Relaxed structures from a DFT study of Ti at the (10-11)[1-210] symmetric tilt grain boundary in hcp Ru

They can include metastable forms and reference structures, such as a clean host or a free molecule. Learned potentials proposed many of the starting structures, and made any amorphous part.

A periodic cell (Ru139Ti), relaxed in r2SCAN with the first 20 atoms held:
140
Lattice="6.7603 -4.8633 0 6.7603 4.8633 0 0 0 28.8611" pbc="T T T"
Ru 6.084 -2.667 0
Ru 8.788 -2.667 0
Ru 2.028 -0.428 0
Ru 4.732 -0.428 0
Ru 7.436 -0.428 0
Ru 10.14 -0.428 0
Ru 12.844 -0.428 0
Ru 4.732 2.196 0
Ru 7.436 2.196 0
Ru 10.14 2.196 0
Ru 7.436 -4.095 1.885
Ru 3.38 0.768 1.885
Ru 6.084 0.768 1.885
Ru 8.788 0.768 1.885
Ru 11.492 0.768 1.885
Ru 7.436 -4.095 26.977
Ru 3.38 0.768 26.977
Ru 6.084 0.768 26.977
Ru 8.788 0.768 26.977
Ru 11.492 0.768 26.977
Ru 4.73 -1.518 2.276
Ru 7.435 -1.518 2.276
Ru 10.139 -1.518 2.276
Ru 6.083 3.345 2.276
Ru 8.786 3.345 2.276
Ru 6.083 -3.007 3.974
Ru 8.788 -3.008 3.972
Ru 4.731 1.855 3.972
Ru 7.435 1.855 3.972
Ru 10.139 1.855 3.972
Ru 0.674 -0.391 4.295
Ru 3.379 -0.392 4.294
Ru 6.083 -0.392 4.294
Ru 8.787 -0.392 4.294
Ru 11.492 -0.391 4.294
Ru 4.732 -1.88 6.012
Ru 7.434 -1.88 6.012
Ru 10.139 -1.879 6.013
Ru 6.083 2.983 6.013
Ru 8.787 2.984 6.013
Ru 6.082 -4.124 6.359
Ru 2.025 0.742 6.359
Ru 4.73 0.741 6.359
Ru 7.434 0.741 6.359
Ru 10.139 0.742 6.359
Ru 3.377 -0.75 8.062
Ru 6.083 -0.756 8.066
Ru 8.789 -0.75 8.062
Ru 11.49 -0.753 8.061
Ru 7.435 4.111 8.061
Ru 4.728 -2.994 8.408
Ru 7.435 -2.994 8.408
Ru 3.377 1.869 8.405
Ru 6.082 1.866 8.41
Ru 8.786 1.869 8.405
Ru 2.03 0.381 10.124
Ru 4.731 0.382 10.116
Ru 7.433 0.382 10.116
Ru 10.133 0.382 10.124
Ru 12.842 0.373 10.132
Ru 3.377 -1.87 10.448
Ru 8.785 -1.871 10.448
Ru 6.081 -1.87 10.456
Ru 4.726 2.994 10.451
Ru 7.436 2.994 10.451
Ru 4.731 -3.365 12.143
Ru 7.433 -3.365 12.143
Ru 6.082 1.489 12.149
Ru 3.374 1.511 12.161
Ru 8.79 1.51 12.16
Ru 2.026 -0.783 12.54
Ru 4.719 -0.763 12.514
Ru 7.442 -0.762 12.514
Ru 10.135 -0.783 12.54
Ru 6.081 4.089 12.541
Ru 3.358 -2.217 14.431
Ti 6.081 -2.212 14.43
Ru 8.805 -2.218 14.431
Ru 0.664 0.403 14.431
Ru 3.387 0.392 14.43
Ru 6.081 0.419 14.431
Ru 8.775 0.392 14.43
Ru 11.497 0.403 14.431
Ru 4.731 2.64 14.431
Ru 7.432 2.64 14.431
Ru 2.026 -0.783 16.321
Ru 4.718 -0.762 16.347
Ru 7.441 -0.762 16.347
Ru 10.134 -0.783 16.321
Ru 6.08 4.09 16.321
Ru 4.73 -3.364 16.719
Ru 7.433 -3.364 16.718
Ru 3.374 1.512 16.7
Ru 6.081 1.49 16.712
Ru 8.789 1.511 16.701
Ru 3.377 -1.87 18.413
Ru 6.081 -1.87 18.405
Ru 8.785 -1.871 18.413
Ru 4.726 2.994 18.41
Ru 7.435 2.995 18.41
Ru 2.029 0.381 18.736
Ru 4.73 0.381 18.745
Ru 7.432 0.381 18.745
Ru 10.133 0.382 18.736
Ru 12.841 0.372 18.729
Ru 4.727 -2.995 20.453
Ru 7.435 -2.995 20.453
Ru 3.377 1.868 20.456
Ru 6.081 1.865 20.451
Ru 8.785 1.868 20.456
Ru 3.376 -0.751 20.799
Ru 6.082 -0.757 20.796
Ru 8.788 -0.751 20.799
Ru 11.489 -0.753 20.801
Ru 7.435 4.11 20.801
Ru 6.082 -4.123 22.502
Ru 2.026 0.743 22.502
Ru 4.73 0.742 22.502
Ru 7.434 0.742 22.502
Ru 10.139 0.743 22.502
Ru 10.139 -1.878 22.849
Ru 6.083 2.985 22.849
Ru 8.787 2.985 22.849
Ru 4.732 -1.879 22.85
Ru 7.434 -1.879 22.85
Ru 0.674 -0.391 24.567
Ru 3.379 -0.391 24.568
Ru 6.083 -0.391 24.568
Ru 8.787 -0.391 24.568
Ru 11.492 -0.391 24.568
Ru 6.083 -3.008 24.888
Ru 8.787 -3.008 24.889
Ru 4.731 1.854 24.89
Ru 7.435 1.855 24.889
Ru 10.139 1.855 24.889
Ru 4.731 -1.519 26.586
Ru 7.435 -1.519 26.585
Ru 10.139 -1.519 26.586
Ru 6.083 3.344 26.586
Ru 8.787 3.344 26.586

A periodic cell (Ru139Ti), relaxed in r2SCAN with the first 20 atoms held:
140
Lattice="6.7603 -4.8633 0 6.7603 4.8633 0 0 0 28.8611" pbc="T T T"
Ru 6.084 -2.667 0
Ru 8.788 -2.667 0
Ru 2.028 -0.428 0
Ru 4.732 -0.428 0
Ru 7.436 -0.428 0
Ru 10.14 -0.428 0
Ru 12.844 -0.428 0
Ru 4.732 2.196 0
Ru 7.436 2.196 0
Ru 10.14 2.196 0
Ru 7.436 -4.095 1.885
Ru 3.38 0.768 1.885
Ru 6.084 0.768 1.885
Ru 8.788 0.768 1.885
Ru 11.492 0.768 1.885
Ru 7.436 -4.095 26.977
Ru 3.38 0.768 26.977
Ru 6.084 0.768 26.977
Ru 8.788 0.768 26.977
Ru 11.492 0.768 26.977
Ru 4.73 -1.518 2.277
Ru 7.435 -1.519 2.277
Ru 10.139 -1.518 2.277
Ru 6.083 3.345 2.276
Ru 8.787 3.345 2.277
Ru 6.085 -3.01 3.971
Ru 8.786 -3.01 3.971
Ru 4.732 1.854 3.975
Ru 7.435 1.854 3.975
Ru 10.139 1.854 3.975
Ru 0.675 -0.394 4.294
Ru 3.378 -0.39 4.295
Ru 6.082 -0.394 4.296
Ru 8.787 -0.394 4.297
Ru 11.492 -0.39 4.295
Ru 4.728 -1.88 6.015
Ru 7.435 -1.883 6.02
Ru 10.142 -1.88 6.015
Ru 6.082 2.982 6.011
Ru 8.787 2.982 6.011
Ru 6.08 -4.122 6.36
Ru 2.027 0.741 6.36
Ru 4.729 0.74 6.359
Ru 7.434 0.736 6.364
Ru 10.139 0.739 6.359
Ru 3.38 -0.753 8.069
Ru 6.086 -0.752 8.053
Ru 8.783 -0.752 8.053
Ru 11.489 -0.752 8.069
Ru 7.435 4.102 8.07
Ru 4.732 -2.997 8.406
Ru 7.433 -3 8.423
Ru 3.374 1.866 8.406
Ru 6.081 1.864 8.411
Ru 8.786 1.864 8.411
Ru 2.025 0.362 10.114
Ru 4.724 0.382 10.13
Ru 7.433 0.356 10.136
Ru 10.144 0.382 10.131
Ru 12.842 0.361 10.114
Ru 6.075 -1.862 10.444
Ru 8.792 -1.861 10.444
Ru 3.374 -1.878 10.459
Ru 4.732 2.986 10.459
Ru 7.433 2.997 10.453
Ru 6.084 1.492 12.146
Ru 8.784 1.492 12.146
Ru 4.718 -3.362 12.165
Ti 7.433 -3.338 12.203
Ru 3.389 1.501 12.165
Ru 2.038 -0.815 12.549
Ru 4.737 -0.791 12.544
Ru 10.128 -0.791 12.544
Ru 7.432 -0.746 12.537
Ru 6.066 4.048 12.549
Ru 3.388 -2.221 14.446
Ru 0.673 0.407 14.43
Ru 3.367 0.402 14.427
Ru 6.079 0.412 14.435
Ru 8.786 0.411 14.435
Ru 11.498 0.402 14.427
Ru 4.717 2.643 14.446
Ru 7.433 2.663 14.394
Ru 6.069 -2.209 14.466
Ru 8.797 -2.209 14.466
Ru 2.023 -0.777 16.333
Ru 4.725 -0.776 16.324
Ru 7.432 -0.777 16.32
Ru 10.14 -0.776 16.324
Ru 6.081 4.087 16.333
Ru 4.729 -3.363 16.704
Ru 7.433 -3.354 16.709
Ru 3.377 1.501 16.704
Ru 6.082 1.507 16.714
Ru 8.785 1.507 16.715
Ru 3.376 -1.866 18.406
Ru 6.079 -1.868 18.41
Ru 8.787 -1.868 18.41
Ru 4.73 2.997 18.406
Ru 7.433 2.994 18.412
Ru 2.024 0.378 18.735
Ru 4.731 0.381 18.731
Ru 7.433 0.377 18.734
Ru 10.135 0.381 18.731
Ru 12.843 0.377 18.735
Ru 4.729 -2.998 20.451
Ru 7.433 -2.996 20.452
Ru 3.376 1.865 20.451
Ru 6.081 1.867 20.452
Ru 8.785 1.867 20.452
Ru 3.378 -0.754 20.796
Ru 6.081 -0.754 20.798
Ru 8.787 -0.754 20.798
Ru 11.49 -0.754 20.797
Ru 7.434 4.109 20.798
Ru 6.082 -4.121 22.5
Ru 2.026 0.742 22.5
Ru 4.73 0.741 22.501
Ru 7.434 0.741 22.5
Ru 10.138 0.741 22.501
Ru 4.731 -1.879 22.847
Ru 7.435 -1.879 22.848
Ru 10.139 -1.879 22.848
Ru 6.083 2.985 22.848
Ru 8.787 2.985 22.848
Ru 0.675 -0.391 24.567
Ru 3.379 -0.392 24.567
Ru 6.083 -0.391 24.566
Ru 8.787 -0.391 24.566
Ru 11.491 -0.392 24.567
Ru 6.083 -3.009 24.887
Ru 8.787 -3.009 24.887
Ru 4.731 1.855 24.889
Ru 7.435 1.855 24.888
Ru 10.139 1.855 24.889
Ru 4.731 -1.519 26.585
Ru 7.435 -1.519 26.585
Ru 10.139 -1.519 26.585
Ru 6.083 3.345 26.585
Ru 8.787 3.345 26.585

A periodic cell (Ru139Ti), relaxed in r2SCAN with the first 20 atoms held:
140
Lattice="6.7603 -4.8633 0 6.7603 4.8633 0 0 0 28.8611" pbc="T T T"
Ru 6.084 -2.667 0
Ru 8.788 -2.667 0
Ru 2.028 -0.428 0
Ru 4.732 -0.428 0
Ru 7.436 -0.428 0
Ru 10.14 -0.428 0
Ru 12.844 -0.428 0
Ru 4.732 2.196 0
Ru 7.436 2.196 0
Ru 10.14 2.196 0
Ru 7.436 -4.095 1.885
Ru 3.38 0.768 1.885
Ru 6.084 0.768 1.885
Ru 8.788 0.768 1.885
Ru 11.492 0.768 1.885
Ru 7.436 -4.095 26.977
Ru 3.38 0.768 26.977
Ru 6.084 0.768 26.977
Ru 8.788 0.768 26.977
Ru 11.492 0.768 26.977
Ru 4.73 -1.518 2.277
Ru 7.435 -1.517 2.278
Ru 10.139 -1.518 2.277
Ru 6.083 3.346 2.276
Ru 8.787 3.346 2.277
Ru 6.083 -3.007 3.973
Ru 8.788 -3.007 3.973
Ru 4.732 1.856 3.975
Ru 7.436 1.855 3.975
Ru 10.139 1.856 3.975
Ru 0.675 -0.39 4.295
Ru 3.379 -0.39 4.296
Ru 6.084 -0.391 4.295
Ru 8.786 -0.391 4.295
Ru 11.492 -0.39 4.296
Ru 4.731 -1.879 6.015
Ru 7.435 -1.877 6.017
Ru 10.139 -1.879 6.015
Ru 6.082 2.985 6.013
Ru 8.788 2.985 6.013
Ru 6.082 -4.122 6.359
Ru 2.026 0.741 6.359
Ru 4.726 0.743 6.363
Ru 7.434 0.741 6.364
Ru 10.142 0.743 6.363
Ru 3.379 -0.758 8.066
Ru 6.082 -0.751 8.064
Ru 8.788 -0.751 8.065
Ru 11.491 -0.758 8.065
Ru 7.435 4.108 8.069
Ru 4.73 -2.997 8.409
Ru 7.434 -3.003 8.416
Ru 3.378 1.866 8.409
Ru 6.079 1.874 8.407
Ru 8.789 1.874 8.406
Ru 2.023 0.376 10.132
Ru 4.737 0.381 10.14
Ru 7.434 0.392 10.127
Ru 10.131 0.381 10.14
Ru 12.845 0.376 10.132
Ru 3.384 -1.864 10.447
Ru 6.068 -1.869 10.449
Ru 8.799 -1.869 10.449
Ru 4.723 3 10.447
Ru 7.434 2.979 10.467
Ru 4.736 -3.354 12.154
Ru 7.434 -3.389 12.165
Ru 3.372 1.509 12.154
Ru 6.073 1.516 12.155
Ru 8.796 1.516 12.155
Ru 4.709 -0.788 12.537
Ti 7.433 -0.83 12.52
Ru 10.156 -0.788 12.537
Ru 2.026 -0.783 12.552
Ru 6.08 4.08 12.552
Ru 3.376 -2.21 14.431
Ru 0.673 0.406 14.438
Ru 3.383 0.408 14.43
Ru 6.094 0.411 14.43
Ru 8.772 0.411 14.43
Ru 11.484 0.409 14.43
Ru 7.434 2.642 14.443
Ru 4.731 2.654 14.43
Ru 6.084 -2.232 14.477
Ru 8.784 -2.232 14.478
Ru 2.026 -0.779 16.324
Ru 4.728 -0.775 16.325
Ru 7.431 -0.789 16.309
Ru 10.136 -0.775 16.325
Ru 6.078 4.085 16.324
Ru 4.727 -3.357 16.709
Ru 7.434 -3.362 16.708
Ru 3.379 1.507 16.709
Ru 6.084 1.506 16.714
Ru 8.783 1.506 16.714
Ru 3.379 -1.868 18.411
Ru 6.08 -1.868 18.411
Ru 8.786 -1.868 18.411
Ru 4.727 2.995 18.411
Ru 7.434 2.988 18.403
Ru 2.026 0.375 18.736
Ru 4.728 0.378 18.732
Ru 7.433 0.376 18.729
Ru 10.138 0.379 18.733
Ru 12.841 0.375 18.736
Ru 4.73 -2.997 20.451
Ru 7.433 -2.999 20.452
Ru 3.376 1.867 20.451
Ru 6.08 1.865 20.451
Ru 8.786 1.865 20.451
Ru 3.377 -0.755 20.797
Ru 6.083 -0.754 20.799
Ru 8.785 -0.754 20.799
Ru 11.491 -0.755 20.797
Ru 7.434 4.107 20.795
Ru 6.082 -4.122 22.5
Ru 2.025 0.742 22.5
Ru 4.73 0.741 22.501
Ru 7.434 0.741 22.501
Ru 10.138 0.741 22.501
Ru 4.731 -1.879 22.848
Ru 7.435 -1.879 22.846
Ru 10.139 -1.879 22.848
Ru 6.083 2.984 22.848
Ru 8.787 2.984 22.848
Ru 0.675 -0.391 24.567
Ru 3.379 -0.391 24.567
Ru 6.083 -0.391 24.566
Ru 8.787 -0.391 24.566
Ru 11.491 -0.391 24.567
Ru 6.083 -3.009 24.888
Ru 8.787 -3.009 24.888
Ru 4.731 1.855 24.887
Ru 7.435 1.855 24.888
Ru 10.139 1.855 24.888
Ru 4.731 -1.519 26.585
Ru 7.435 -1.519 26.585
Ru 10.139 -1.519 26.585
Ru 6.083 3.344 26.585
Ru 8.787 3.345 26.585

A periodic cell (Ru139Ti), relaxed in r2SCAN with the first 20 atoms held:
140
Lattice="6.7603 -4.8633 0 6.7603 4.8633 0 0 0 28.8611" pbc="T T T"
Ru 6.084 -2.667 0
Ru 8.788 -2.667 0
Ru 2.028 -0.428 0
Ru 4.732 -0.428 0
Ru 7.436 -0.428 0
Ru 10.14 -0.428 0
Ru 12.844 -0.428 0
Ru 4.732 2.196 0
Ru 7.436 2.196 0
Ru 10.14 2.196 0
Ru 7.436 -4.095 1.885
Ru 3.38 0.768 1.885
Ru 6.084 0.768 1.885
Ru 8.788 0.768 1.885
Ru 11.492 0.768 1.885
Ru 7.436 -4.095 26.977
Ru 3.38 0.768 26.977
Ru 6.084 0.768 26.977
Ru 8.788 0.768 26.977
Ru 11.492 0.768 26.977
Ru 4.73 -1.518 2.277
Ru 7.434 -1.517 2.278
Ru 10.139 -1.518 2.277
Ru 6.082 3.345 2.276
Ru 8.787 3.344 2.276
Ru 6.083 -3.009 3.973
Ru 8.788 -3.009 3.973
Ru 4.731 1.854 3.974
Ru 7.435 1.856 3.974
Ru 10.139 1.855 3.975
Ru 0.675 -0.39 4.297
Ru 3.379 -0.391 4.296
Ru 6.083 -0.392 4.295
Ru 8.786 -0.392 4.296
Ru 11.491 -0.392 4.296
Ru 4.731 -1.879 6.017
Ru 7.435 -1.882 6.016
Ru 10.139 -1.879 6.018
Ru 6.083 2.984 6.014
Ru 8.787 2.984 6.014
Ru 6.082 -4.123 6.359
Ru 2.025 0.741 6.36
Ru 4.73 0.741 6.363
Ru 7.434 0.742 6.362
Ru 10.137 0.741 6.363
Ru 3.377 -0.753 8.066
Ru 6.082 -0.753 8.062
Ru 8.787 -0.753 8.062
Ru 11.492 -0.753 8.066
Ru 7.435 4.112 8.066
Ru 4.727 -2.994 8.413
Ru 7.433 -2.994 8.415
Ru 3.38 1.869 8.413
Ru 6.081 1.865 8.408
Ru 8.786 1.865 8.408
Ru 2.024 0.381 10.132
Ru 4.731 0.375 10.127
Ru 7.433 0.378 10.133
Ru 10.137 0.375 10.127
Ru 12.843 0.381 10.132
Ru 8.789 -1.86 10.45
Ru 3.374 -1.872 10.457
Ru 6.078 -1.861 10.45
Ru 4.732 2.991 10.457
Ru 7.433 2.99 10.464
Ru 4.736 -3.366 12.154
Ru 7.434 -3.356 12.163
Ru 3.371 1.497 12.154
Ru 6.082 1.499 12.158
Ru 8.785 1.499 12.158
Ru 2.053 -0.793 12.522
Ru 4.728 -0.779 12.533
Ru 10.137 -0.779 12.533
Ru 6.052 4.071 12.523
Ru 7.432 -0.796 12.556
Ru 3.364 -2.193 14.431
Ru 6.091 -2.201 14.431
Ru 8.775 -2.201 14.43
Ti 0.673 0.414 14.43
Ru 3.392 0.416 14.43
Ru 6.078 0.413 14.431
Ru 8.787 0.413 14.43
Ru 11.473 0.416 14.431
Ru 7.433 2.623 14.43
Ru 4.741 2.671 14.431
Ru 2.052 -0.793 16.339
Ru 4.727 -0.78 16.328
Ru 7.432 -0.796 16.304
Ru 10.136 -0.78 16.328
Ru 6.051 4.07 16.338
Ru 4.735 -3.366 16.707
Ru 7.433 -3.355 16.698
Ru 3.37 1.497 16.707
Ru 6.081 1.5 16.703
Ru 8.784 1.5 16.703
Ru 3.373 -1.872 18.404
Ru 6.077 -1.861 18.411
Ru 8.788 -1.86 18.411
Ru 4.732 2.991 18.405
Ru 7.433 2.99 18.397
Ru 2.023 0.381 18.729
Ru 4.73 0.375 18.734
Ru 7.433 0.377 18.728
Ru 10.136 0.375 18.734
Ru 12.842 0.38 18.729
Ru 4.727 -2.995 20.448
Ru 7.433 -2.995 20.447
Ru 3.379 1.868 20.448
Ru 6.08 1.864 20.453
Ru 8.785 1.864 20.453
Ru 3.376 -0.754 20.796
Ru 6.081 -0.754 20.799
Ru 8.786 -0.754 20.799
Ru 11.491 -0.754 20.795
Ru 7.434 4.111 20.795
Ru 6.083 -4.122 22.502
Ru 2.025 0.741 22.501
Ru 4.73 0.742 22.498
Ru 7.434 0.742 22.5
Ru 10.138 0.742 22.498
Ru 4.731 -1.878 22.844
Ru 7.435 -1.881 22.846
Ru 10.139 -1.878 22.844
Ru 6.083 2.984 22.848
Ru 8.786 2.984 22.848
Ru 0.675 -0.39 24.565
Ru 3.379 -0.391 24.566
Ru 6.083 -0.392 24.567
Ru 8.787 -0.392 24.566
Ru 11.491 -0.391 24.566
Ru 6.082 -3.009 24.889
Ru 8.788 -3.009 24.889
Ru 4.731 1.854 24.887
Ru 7.435 1.855 24.887
Ru 10.139 1.854 24.887
Ru 4.73 -1.519 26.585
Ru 7.435 -1.518 26.584
Ru 10.139 -1.519 26.585
Ru 6.082 3.344 26.585
Ru 8.787 3.343 26.586

A slab (Ru139Ti), relaxed in r2SCAN with the first 20 atoms held:
140
Lattice="6.7603 -4.8633 0 6.7603 4.8633 0 0 0 39.89" pbc="T T F"
Ru 7.432 -4.081 17.035
Ru 3.376 0.782 17.035
Ru 6.08 0.782 17.035
Ru 8.784 0.782 17.035
Ru 11.488 0.782 17.035
Ru 6.08 -2.662 18.92
Ru 8.784 -2.662 18.92
Ru 2.024 -0.418 18.92
Ru 4.728 -0.418 18.92
Ru 7.432 -0.418 18.92
Ru 10.136 -0.418 18.92
Ru 12.84 -0.418 18.92
Ru 4.728 2.201 18.92
Ru 7.432 2.201 18.92
Ru 10.136 2.201 18.92
Ru 7.432 -4.086 20.806
Ru 3.376 0.777 20.806
Ru 6.08 0.777 20.806
Ru 8.784 0.777 20.806
Ru 11.488 0.777 20.806
Ru 2.024 -0.717 6.503
Ru 4.728 -0.717 6.503
Ru 7.432 -0.717 6.503
Ru 10.136 -0.717 6.503
Ru 6.08 4.146 6.503
Ru 4.727 -3.374 6.783
Ru 7.431 -3.374 6.783
Ru 3.375 1.489 6.783
Ru 6.079 1.489 6.783
Ru 8.783 1.489 6.783
Ru 3.375 -1.84 8.44
Ru 6.079 -1.84 8.44
Ru 8.783 -1.84 8.44
Ru 4.727 3.024 8.44
Ru 7.431 3.024 8.44
Ru 2.022 0.398 8.765
Ru 4.726 0.397 8.765
Ru 7.43 0.398 8.765
Ru 10.134 0.398 8.765
Ru 12.838 0.397 8.765
Ru 4.727 -2.984 10.515
Ru 7.431 -2.984 10.515
Ru 3.375 1.879 10.515
Ru 6.079 1.879 10.515
Ru 8.783 1.879 10.515
Ru 3.376 -0.74 10.854
Ru 6.08 -0.74 10.854
Ru 8.784 -0.74 10.854
Ru 11.488 -0.74 10.854
Ru 7.432 4.123 10.854
Ru 6.08 -4.108 12.553
Ru 2.023 0.755 12.553
Ru 4.728 0.755 12.553
Ru 7.432 0.755 12.553
Ru 10.136 0.755 12.553
Ru 4.727 -1.864 12.904
Ru 7.432 -1.864 12.904
Ru 10.136 -1.864 12.904
Ru 6.079 2.999 12.904
Ru 8.783 2.999 12.904
Ru 0.671 -0.38 14.626
Ru 3.375 -0.38 14.626
Ru 6.08 -0.38 14.626
Ru 8.784 -0.38 14.626
Ru 11.488 -0.38 14.626
Ru 6.08 -2.996 14.942
Ru 8.784 -2.996 14.942
Ru 4.728 1.867 14.942
Ru 7.432 1.867 14.942
Ru 10.136 1.867 14.942
Ru 4.727 -1.507 16.642
Ru 7.432 -1.507 16.642
Ru 10.136 -1.507 16.642
Ru 6.079 3.356 16.642
Ru 8.783 3.356 16.642
Ru 4.727 -1.509 21.198
Ru 7.432 -1.508 21.199
Ru 10.136 -1.509 21.198
Ru 6.079 3.354 21.197
Ru 8.783 3.354 21.197
Ru 6.079 -2.999 22.895
Ru 8.785 -2.999 22.895
Ru 4.729 1.864 22.897
Ru 7.432 1.864 22.897
Ru 10.136 1.864 22.897
Ru 0.672 -0.382 23.218
Ru 3.376 -0.383 23.218
Ru 6.08 -0.382 23.217
Ru 8.783 -0.382 23.217
Ru 11.487 -0.383 23.218
Ru 4.729 -1.869 24.941
Ru 7.432 -1.87 24.94
Ru 10.135 -1.869 24.941
Ru 6.079 2.994 24.938
Ru 8.784 2.994 24.938
Ru 6.081 -4.113 25.281
Ru 2.021 0.75 25.281
Ru 4.727 0.752 25.284
Ru 7.431 0.751 25.283
Ru 10.136 0.752 25.284
Ru 3.374 -0.741 26.988
Ru 6.078 -0.741 26.989
Ru 8.786 -0.741 26.989
Ru 11.488 -0.741 26.989
Ru 7.432 4.125 26.992
Ru 4.723 -2.986 27.338
Ru 7.431 -2.988 27.338
Ru 3.38 1.877 27.338
Ru 6.081 1.877 27.333
Ru 8.782 1.878 27.333
Ru 2.026 0.385 29.039
Ru 4.731 0.371 29.04
Ru 7.431 0.38 29.045
Ru 10.133 0.372 29.04
Ru 12.837 0.385 29.039
Ru 3.377 -1.867 29.379
Ru 6.081 -1.856 29.381
Ru 8.781 -1.856 29.381
Ru 4.725 2.996 29.379
Ru 7.431 3 29.389
Ru 7.431 -3.358 31.141
Ru 4.738 -3.344 31.128
Ru 3.362 1.519 31.128
Ru 6.077 1.507 31.123
Ru 8.784 1.508 31.123
Ru 2.037 -0.72 31.433
Ru 4.724 -0.72 31.45
Ru 10.138 -0.72 31.449
Ru 6.065 4.143 31.433
Ru 7.432 -0.741 31.457
Ru 6.077 -2.251 33.103
Ru 8.785 -2.252 33.105
Ru 3.345 -2.216 33.119
Ru 4.757 2.648 33.118
Ru 7.432 2.575 33.101
Ru 3.381 0.429 33.391
Ru 6.072 0.399 33.395
Ru 8.791 0.399 33.395
Ru 11.484 0.428 33.391
Ti 0.672 0.243 33.55

A slab (Ru139Ti), relaxed in r2SCAN with the first 20 atoms held:
140
Lattice="6.7603 -4.8633 0 6.7603 4.8633 0 0 0 39.89" pbc="T T F"
Ru 7.432 -4.081 17.035
Ru 3.376 0.782 17.035
Ru 6.08 0.782 17.035
Ru 8.784 0.782 17.035
Ru 11.488 0.782 17.035
Ru 6.08 -2.662 18.92
Ru 8.784 -2.662 18.92
Ru 2.024 -0.418 18.92
Ru 4.728 -0.418 18.92
Ru 7.432 -0.418 18.92
Ru 10.136 -0.418 18.92
Ru 12.84 -0.418 18.92
Ru 4.728 2.201 18.92
Ru 7.432 2.201 18.92
Ru 10.136 2.201 18.92
Ru 7.432 -4.086 20.806
Ru 3.376 0.777 20.806
Ru 6.08 0.777 20.806
Ru 8.784 0.777 20.806
Ru 11.488 0.777 20.806
Ru 2.024 -0.717 6.503
Ru 4.728 -0.717 6.503
Ru 7.432 -0.717 6.503
Ru 10.136 -0.717 6.503
Ru 6.08 4.146 6.503
Ru 4.727 -3.374 6.783
Ru 7.431 -3.374 6.783
Ru 3.375 1.489 6.783
Ru 6.079 1.489 6.783
Ru 8.783 1.489 6.783
Ru 3.375 -1.84 8.44
Ru 6.079 -1.84 8.44
Ru 8.783 -1.84 8.44
Ru 4.727 3.024 8.44
Ru 7.431 3.024 8.44
Ru 2.022 0.398 8.765
Ru 4.726 0.397 8.765
Ru 7.43 0.398 8.765
Ru 10.134 0.398 8.765
Ru 12.838 0.398 8.765
Ru 4.727 -2.984 10.515
Ru 7.431 -2.984 10.515
Ru 3.375 1.879 10.515
Ru 6.079 1.879 10.515
Ru 8.783 1.879 10.515
Ru 3.376 -0.74 10.854
Ru 6.08 -0.74 10.854
Ru 8.784 -0.74 10.854
Ru 11.488 -0.74 10.854
Ru 7.432 4.123 10.854
Ru 6.08 -4.108 12.553
Ru 2.023 0.755 12.553
Ru 4.728 0.755 12.553
Ru 7.432 0.755 12.553
Ru 10.136 0.755 12.553
Ru 4.727 -1.864 12.904
Ru 7.432 -1.864 12.904
Ru 10.136 -1.864 12.904
Ru 6.079 2.999 12.903
Ru 8.783 2.999 12.903
Ru 0.671 -0.38 14.626
Ru 3.376 -0.38 14.626
Ru 6.08 -0.38 14.626
Ru 8.784 -0.38 14.626
Ru 11.488 -0.38 14.626
Ru 6.08 -2.996 14.942
Ru 8.784 -2.996 14.942
Ru 4.728 1.867 14.941
Ru 7.432 1.867 14.942
Ru 10.136 1.867 14.942
Ru 4.727 -1.507 16.642
Ru 7.432 -1.507 16.642
Ru 10.136 -1.507 16.642
Ru 6.079 3.356 16.642
Ru 8.784 3.356 16.642
Ru 4.728 -1.509 21.198
Ru 7.431 -1.509 21.198
Ru 10.136 -1.509 21.197
Ru 6.079 3.354 21.198
Ru 8.783 3.354 21.198
Ru 6.08 -2.998 22.898
Ru 8.785 -2.999 22.896
Ru 4.728 1.864 22.896
Ru 7.432 1.864 22.896
Ru 10.135 1.865 22.896
Ru 0.671 -0.381 23.218
Ru 3.375 -0.382 23.217
Ru 6.08 -0.382 23.217
Ru 8.784 -0.382 23.218
Ru 11.488 -0.381 23.218
Ru 4.728 -1.869 24.938
Ru 7.431 -1.869 24.938
Ru 10.136 -1.868 24.94
Ru 6.079 2.996 24.939
Ru 8.784 2.995 24.94
Ru 6.079 -4.112 25.283
Ru 2.023 0.754 25.283
Ru 4.726 0.751 25.285
Ru 7.433 0.751 25.284
Ru 10.136 0.754 25.283
Ru 3.373 -0.738 26.994
Ru 6.08 -0.742 26.991
Ru 8.786 -0.738 26.994
Ru 11.486 -0.742 26.987
Ru 7.433 4.122 26.988
Ru 4.727 -2.984 27.334
Ru 7.432 -2.984 27.334
Ru 3.374 1.877 27.333
Ru 6.08 1.876 27.334
Ru 8.784 1.877 27.334
Ru 2.023 0.389 29.047
Ru 4.731 0.385 29.031
Ru 7.428 0.385 29.032
Ru 10.135 0.389 29.047
Ru 12.84 0.375 29.038
Ru 3.377 -1.858 29.387
Ru 6.079 -1.866 29.386
Ru 8.781 -1.858 29.387
Ru 4.724 2.998 29.379
Ru 7.434 2.998 29.38
Ru 4.745 -3.357 31.113
Ru 7.412 -3.357 31.113
Ru 3.376 1.522 31.133
Ru 6.078 1.512 31.124
Ru 8.782 1.522 31.132
Ru 4.721 -0.728 31.45
Ru 7.436 -0.728 31.449
Ru 6.079 4.151 31.43
Ru 2.032 -0.722 31.452
Ru 10.127 -0.722 31.451
Ru 3.365 -2.297 33.114
Ru 8.792 -2.297 33.113
Ru 4.716 2.637 33.103
Ru 7.442 2.637 33.103
Ti 6.078 -2.068 33.266
Ru 0.599 0.404 33.407
Ru 3.406 0.374 33.399
Ru 8.754 0.374 33.398
Ru 11.561 0.404 33.407
Ru 6.079 0.458 33.4
